Relaxed crystal structures

InTe (Cmcm), relaxed in r2SCAN+rVV10:
{"group": "Cmcm", "cell": {"a": 4.257, "b": 13.529, "c": 4.326}, "sites": [["In", "4c", 0, 0.152, 0.25], ["Te", "4c", 0, 0.3747, 0.25]]}

SnSb (Cmcm), relaxed in r2SCAN+rVV10:
{"group": "Cmcm", "cell": {"a": 4.235, "b": 13.275, "c": 4.238}, "sites": [["Sn", "4c", 0, 0.1605, 0.25], ["Sb", "4c", 0, 0.3823, 0.25]]}

PbBi (Cmcm), relaxed in r2SCAN+rVV10:
{"group": "Cmcm", "cell": {"a": 4.152, "b": 13.671, "c": 4.629}, "sites": [["Pb", "4c", 0, 0.1702, 0.25], ["Bi", "4c", 0, 0.4043, 0.25]]}

InBi (Cmcm), relaxed in r2SCAN+rVV10:
{"group": "Cmcm", "cell": {"a": 4.099, "b": 13.87, "c": 4.297}, "sites": [["In", "4c", 0, 0.1753, 0.25], ["Bi", "4c", 0, 0.398, 0.25]]}

PbSb (Cmcm), relaxed in r2SCAN+rVV10:
{"group": "Cmcm", "cell": {"a": 4.41, "b": 13.131, "c": 4.284}, "sites": [["Pb", "4c", 0, 0.1609, 0.25], ["Sb", "4c", 0, 0.3983, 0.25]]}

BiSe (Cmcm), relaxed in r2SCAN+rVV10:
{"group": "Cmcm", "cell": {"a": 3.795, "b": 11.967, "c": 4.774}, "sites": [["Bi", "4c", 0, 0.1212, 0.25], ["Se", "4c", 0, 0.3587, 0.25]]}
